Relaxed structures from a DFT study of the Si adatom on Ca/Si-terminated CrB-type CaSi(001)

They can include metastable forms and reference structures, such as a clean host or a free molecule. Learned potentials proposed many of the starting structures, and made any amorphous part.

A slab (Ca30Si31), relaxed in r2SCAN with the first 20 atoms held:
61
Lattice="11.3591 5.3479 0 0 10.6957 0 0 0 25" pbc="T T F"
Ca 0 1.48 6.5
Si 0 4.614 6.5
Si 4.544 4.614 6.5
Si 9.087 4.614 6.5
Ca 2.272 6.828 6.5
Ca 6.815 6.828 6.5
Si 2.272 9.962 6.5
Si 6.815 9.962 6.5
Ca 4.544 12.176 6.5
Ca 9.087 12.176 6.5
Ca 2.272 3.868 8.45
Ca 6.815 3.868 8.45
Si 0 6.082 8.45
Si 4.544 6.082 8.45
Si 9.087 6.082 8.45
Ca 0 9.216 8.45
Ca 4.544 9.216 8.45
Ca 9.087 9.216 8.45
Si 2.272 11.43 8.45
Si 6.815 11.43 8.45
Ca 4.544 12.235 10.431
Si 4.544 4.726 10.472
Si 9.092 4.727 10.48
Ca 2.265 6.894 10.459
Ca 6.823 6.894 10.459
Ca 11.35 6.894 10.459
Si 2.26 10.067 10.479
Si 6.827 10.067 10.479
Si 11.354 10.075 10.48
Ca 9.096 12.241 10.459
Si 4.544 6.172 12.431
Si 2.267 11.501 12.442
Si 6.82 11.5 12.443
Ca 2.261 3.976 12.455
Ca 6.826 3.975 12.456
Si 9.102 6.14 12.473
Ca 4.543 9.296 12.463
Ca 9.097 9.319 12.498
Si 11.344 11.488 12.473
Ca 11.349 14.666 12.498
Ca 4.542 12.355 14.277
Si 4.544 4.818 14.418
Si 2.288 10.103 14.44
Si 6.8 10.102 14.441
Si 0.006 4.774 14.471
Si 9.082 4.774 14.471
Ca 2.245 6.943 14.503
Ca 6.842 6.942 14.503
Ca 0.023 1.614 14.565
Ca 9.065 12.31 14.566
Si 4.544 6.211 16.336
Si 0 6.092 16.436
Si 9.088 6.093 16.435
Ca 4.543 9.288 16.419
Si 2.441 11.557 16.393
Si 6.642 11.561 16.389
Ca 9.104 9.366 16.558
Ca 11.344 14.715 16.559
Ca 2.461 4.052 16.678
Ca 6.626 4.053 16.678
Si 4.543 12.28 17.232

A slab (Ca30Si31), relaxed in r2SCAN with the first 20 atoms held:
61
Lattice="11.3591 5.3479 0 0 10.6957 0 0 0 25" pbc="T T F"
Ca 0 1.48 6.5
Si 0 4.614 6.5
Si 4.544 4.614 6.5
Si 9.087 4.614 6.5
Ca 2.272 6.828 6.5
Ca 6.815 6.828 6.5
Si 2.272 9.962 6.5
Si 6.815 9.962 6.5
Ca 4.544 12.176 6.5
Ca 9.087 12.176 6.5
Ca 2.272 3.868 8.45
Ca 6.815 3.868 8.45
Si 0 6.082 8.45
Si 4.544 6.082 8.45
Si 9.087 6.082 8.45
Ca 0 9.216 8.45
Ca 4.544 9.216 8.45
Ca 9.087 9.216 8.45
Si 2.272 11.43 8.45
Si 6.815 11.43 8.45
Ca 11.349 6.895 10.426
Ca 4.554 12.242 10.426
Si 0.003 4.719 10.488
Si 4.541 4.719 10.488
Si 9.081 4.734 10.478
Ca 2.272 6.889 10.471
Ca 6.797 6.891 10.469
Si 2.272 10.047 10.459
Si 6.822 10.081 10.478
Ca 9.106 12.239 10.469
Ca 2.272 3.927 12.373
Si 9.072 6.19 12.428
Si 2.272 11.505 12.389
Si 6.83 11.538 12.428
Ca 6.801 4.004 12.479
Si 0.047 6.096 12.536
Si 4.497 6.096 12.536
Ca 4.555 9.327 12.468
Ca 9.101 9.351 12.479
Ca 11.348 14.675 12.468
Si 9.063 4.843 14.425
Ca 11.283 7.015 14.424
Si 2.272 10.206 14.387
Si 6.839 10.191 14.425
Ca 4.619 12.363 14.424
Ca 6.849 7.045 14.499
Ca 2.272 7.07 14.507
Ca 9.053 12.393 14.499
Si 0.154 4.786 14.661
Si 4.389 4.786 14.661
Si 2.272 3.396 15.34
Si 2.272 1.094 16.23
Si 9.071 6.171 16.393
Si 4.657 6.398 16.425
Si 6.832 11.519 16.393
Si 11.245 11.746 16.425
Ca 4.562 9.539 16.486
Ca 11.34 14.886 16.486
Ca 6.795 4.11 16.586
Ca 9.107 9.458 16.586
Ca 2.272 5.163 17.534

A slab (Ca30Si31), relaxed in r2SCAN with the first 20 atoms held:
61
Lattice="11.3591 5.3479 0 0 10.6957 0 0 0 25" pbc="T T F"
Ca 0 1.48 6.5
Si 0 4.614 6.5
Si 4.544 4.614 6.5
Si 9.087 4.614 6.5
Ca 2.272 6.828 6.5
Ca 6.815 6.828 6.5
Si 2.272 9.962 6.5
Si 6.815 9.962 6.5
Ca 4.544 12.176 6.5
Ca 9.087 12.176 6.5
Ca 2.272 3.868 8.45
Ca 6.815 3.868 8.45
Si 0 6.082 8.45
Si 4.544 6.082 8.45
Si 9.087 6.082 8.45
Ca 0 9.216 8.45
Ca 4.544 9.216 8.45
Ca 9.087 9.216 8.45
Si 2.272 11.43 8.45
Si 6.815 11.43 8.45
Ca 0.019 1.545 10.447
Si 9.106 4.709 10.448
Ca 6.802 6.9 10.441
Ca 9.093 12.236 10.446
Si 0.006 4.712 10.485
Si 4.533 4.73 10.49
Ca 2.257 6.9 10.468
Si 2.283 10.09 10.485
Si 6.797 10.086 10.478
Ca 4.532 12.244 10.476
Ca 6.867 3.958 12.416
Si 9.117 6.133 12.403
Si 4.496 6.213 12.434
Ca 9.062 9.331 12.424
Si 6.795 11.54 12.433
Ca 2.276 3.988 12.514
Ca 0.025 9.262 12.455
Ca 4.513 9.317 12.53
Si 2.271 11.489 12.496
Si 11.354 11.457 12.496
Si 9.143 4.804 14.431
Si 4.913 4.907 14.4
Ca 11.346 6.893 14.391
Ca 6.992 7.061 14.358
Si 6.761 10.207 14.421
Si 2.232 10.029 14.457
Si 11.219 10.085 14.483
Ca 9.037 12.312 14.464
Ca 2.274 6.774 14.738
Ca 4.411 12.475 14.733
Si 4.927 6.434 16.296
Si 3.793 4.452 16.436
Si 9.14 6.15 16.387
Si 2.121 11.285 16.428
Si 6.784 11.526 16.386
Ca 6.888 4.027 16.518
Ca 8.86 9.379 16.546
Si 11.14 11.388 16.462
Ca 4.552 9.49 16.582
Ca 11.25 14.64 16.57
Ca 1.216 3.436 17.009

A slab (Ca30Si31), relaxed in r2SCAN with the first 20 atoms held:
61
Lattice="11.3591 5.3479 0 0 10.6957 0 0 0 25" pbc="T T F"
Ca 0 1.48 6.5
Si 0 4.614 6.5
Si 4.544 4.614 6.5
Si 9.087 4.614 6.5
Ca 2.272 6.828 6.5
Ca 6.815 6.828 6.5
Si 2.272 9.962 6.5
Si 6.815 9.962 6.5
Ca 4.544 12.176 6.5
Ca 9.087 12.176 6.5
Ca 2.272 3.868 8.45
Ca 6.815 3.868 8.45
Si 0 6.082 8.45
Si 4.544 6.082 8.45
Si 9.087 6.082 8.45
Ca 0 9.216 8.45
Ca 4.544 9.216 8.45
Ca 9.087 9.216 8.45
Si 2.272 11.43 8.45
Si 6.815 11.43 8.45
Ca 0.019 1.545 10.447
Si 9.106 4.709 10.448
Ca 6.802 6.9 10.441
Ca 9.092 12.236 10.446
Si 0.005 4.712 10.485
Si 4.532 4.73 10.491
Ca 2.257 6.9 10.468
Si 2.283 10.09 10.485
Si 6.797 10.086 10.478
Ca 4.532 12.244 10.476
Ca 6.867 3.958 12.416
Si 9.117 6.133 12.403
Si 4.496 6.213 12.434
Ca 9.062 9.331 12.424
Si 6.794 11.54 12.433
Ca 2.276 3.988 12.514
Ca 0.025 9.262 12.456
Ca 4.512 9.316 12.53
Si 2.271 11.489 12.496
Si 11.354 11.457 12.496
Si 9.144 4.804 14.432
Si 4.913 4.907 14.4
Ca 11.346 6.893 14.39
Ca 6.992 7.06 14.359
Si 6.76 10.207 14.422
Si 2.232 10.029 14.457
Si 11.218 10.085 14.483
Ca 9.036 12.312 14.464
Ca 2.274 6.773 14.739
Ca 4.411 12.474 14.733
Si 4.926 6.433 16.297
Si 3.794 4.448 16.436
Si 9.141 6.15 16.387
Si 2.12 11.284 16.429
Si 6.783 11.526 16.387
Ca 6.887 4.028 16.519
Ca 8.859 9.379 16.546
Si 11.139 11.388 16.462
Ca 4.551 9.489 16.582
Ca 11.25 14.639 16.57
Ca 1.215 3.437 17.009

A slab (Ca30Si31), relaxed in r2SCAN with the first 20 atoms held:
61
Lattice="11.3591 5.3479 0 0 10.6957 0 0 0 25" pbc="T T F"
Ca 0 1.48 6.5
Si 0 4.614 6.5
Si 4.544 4.614 6.5
Si 9.087 4.614 6.5
Ca 2.272 6.828 6.5
Ca 6.815 6.828 6.5
Si 2.272 9.962 6.5
Si 6.815 9.962 6.5
Ca 4.544 12.176 6.5
Ca 9.087 12.176 6.5
Ca 2.272 3.868 8.45
Ca 6.815 3.868 8.45
Si 0 6.082 8.45
Si 4.544 6.082 8.45
Si 9.087 6.082 8.45
Ca 0 9.216 8.45
Ca 4.544 9.216 8.45
Ca 9.087 9.216 8.45
Si 2.272 11.43 8.45
Si 6.815 11.43 8.45
Ca 6.81 6.888 10.446
Si 6.797 10.057 10.448
Ca 4.525 12.24 10.447
Ca 9.101 12.248 10.441
Ca 0.012 1.548 10.476
Si 0.011 4.73 10.49
Si 4.538 4.712 10.485
Si 9.106 4.738 10.478
Ca 2.287 6.9 10.468
Si 2.261 10.09 10.485
Ca 6.841 3.983 12.424
Si 0.048 6.213 12.434
Si 9.108 6.192 12.433
Ca 9.035 9.306 12.416
Si 6.786 11.48 12.404
Ca 2.268 3.988 12.514
Si 4.548 6.109 12.496
Ca 0.031 9.316 12.53
Ca 4.518 9.262 12.455
Si 2.273 11.489 12.496
Si 9.142 4.859 14.422
Si 6.759 10.152 14.432
Si 10.989 10.256 14.4
Ca 4.556 12.242 14.391
Ca 8.91 12.408 14.36
Si 4.684 4.737 14.483
Ca 6.867 6.964 14.464
Si 2.312 10.029 14.457
Ca 0.133 1.779 14.734
Ca 2.269 6.774 14.739
Si 10.977 11.78 16.297
Si 0.75 4.448 16.434
Si 9.119 6.178 16.387
Si 2.424 11.284 16.429
Si 6.762 11.498 16.388
Ca 7.042 4.032 16.545
Si 4.763 6.041 16.461
Ca 9.015 9.376 16.519
Ca 4.653 9.292 16.571
Ca 11.351 14.836 16.581
Ca 3.327 3.437 17.009

A slab (Ca30Si31), relaxed in r2SCAN with the first 20 atoms held:
61
Lattice="11.3591 5.3479 0 0 10.6957 0 0 0 25" pbc="T T F"
Ca 0 1.48 6.5
Si 0 4.614 6.5
Si 4.544 4.614 6.5
Si 9.087 4.614 6.5
Ca 2.272 6.828 6.5
Ca 6.815 6.828 6.5
Si 2.272 9.962 6.5
Si 6.815 9.962 6.5
Ca 4.544 12.176 6.5
Ca 9.087 12.176 6.5
Ca 2.272 3.868 8.45
Ca 6.815 3.868 8.45
Si 0 6.082 8.45
Si 4.544 6.082 8.45
Si 9.087 6.082 8.45
Ca 0 9.216 8.45
Ca 4.544 9.216 8.45
Ca 9.087 9.216 8.45
Si 2.272 11.43 8.45
Si 6.815 11.43 8.45
Ca 2.264 6.893 10.443
Ca 6.82 6.888 10.441
Ca 0.001 1.554 10.458
Si 0.008 4.718 10.489
Si 4.541 4.724 10.476
Si 9.091 4.734 10.48
Si 2.251 10.082 10.477
Si 6.819 10.051 10.464
Ca 4.538 12.242 10.45
Ca 9.087 12.228 10.457
Ca 6.835 3.952 12.444
Si 9.093 6.177 12.449
Ca 4.54 9.282 12.409
Si 6.808 11.46 12.444
Ca 2.279 3.965 12.495
Si 4.533 6.129 12.462
Si 0.007 6.179 12.45
Ca 9.091 9.3 12.487
Si 2.264 11.504 12.46
Ca 11.337 14.675 12.476
Si 4.667 4.625 14.363
Si 9.099 4.847 14.435
Ca 2.251 6.996 14.427
Si 2.265 10.014 14.361
Ca 4.524 12.202 14.391
Ca 6.784 6.936 14.46
Si 6.779 10.124 14.476
Si 11.303 10.189 14.455
Ca 9.008 12.34 14.472
Ca 0.124 1.696 14.717
Ca 6.864 4.053 16.45
Si 1.55 4.797 16.371
Si 4.049 5.674 16.426
Si 9.021 6.207 16.401
Si 2.317 11.099 16.422
Si 6.712 11.51 16.447
Si 11.194 11.695 16.37
Ca 4.591 9.278 16.557
Ca 9.038 9.42 16.553
Ca 11.233 14.783 16.576
Ca 3.386 2.858 17.381

A slab (Ca30Si31), relaxed in r2SCAN with the first 20 atoms held:
61
Lattice="11.3591 5.3479 0 0 10.6957 0 0 0 25" pbc="T T F"
Ca 0 1.48 6.5
Si 0 4.614 6.5
Si 4.544 4.614 6.5
Si 9.087 4.614 6.5
Ca 2.272 6.828 6.5
Ca 6.815 6.828 6.5
Si 2.272 9.962 6.5
Si 6.815 9.962 6.5
Ca 4.544 12.176 6.5
Ca 9.087 12.176 6.5
Ca 2.272 3.868 8.45
Ca 6.815 3.868 8.45
Si 0 6.082 8.45
Si 4.544 6.082 8.45
Si 9.087 6.082 8.45
Ca 0 9.216 8.45
Ca 4.544 9.216 8.45
Ca 9.087 9.216 8.45
Si 2.272 11.43 8.45
Si 6.815 11.43 8.45
Ca 2.279 6.892 10.443
Ca 9.083 12.236 10.441
Ca 0.006 1.546 10.45
Si 0.002 4.724 10.476
Si 4.535 4.718 10.489
Si 9.084 4.703 10.464
Ca 6.815 6.88 10.457
Si 2.293 10.081 10.478
Si 6.812 10.082 10.481
Ca 4.543 12.25 10.459
Si 9.094 6.112 12.444
Ca 0.004 9.281 12.409
Ca 9.068 9.3 12.444
Si 6.81 11.525 12.449
Ca 2.264 3.965 12.495
Ca 6.813 3.951 12.487
Si 0.011 6.128 12.462
Si 4.535 6.179 12.451
Ca 4.566 9.327 12.477
Si 2.279 11.504 12.461
Ca 0.019 1.506 14.39
Ca 2.291 6.995 14.427
Si 2.278 10.013 14.362
Si 11.236 9.974 14.364
Si 6.803 10.195 14.435
Si 4.6 4.841 14.457
Si 9.123 4.775 14.476
Ca 6.896 6.992 14.472
Ca 9.12 12.284 14.46
Ca 4.42 12.391 14.717
Si 2.996 4.797 16.373
Si 0.493 5.674 16.429
Si 9.19 6.161 16.448
Si 4.711 6.348 16.371
Ca 9.037 9.4 16.45
Si 2.228 11.098 16.424
Si 6.882 11.556 16.401
Ca 6.865 4.071 16.553
Ca 4.671 9.434 16.576
Ca 11.313 14.626 16.558
Ca 1.161 2.857 17.379
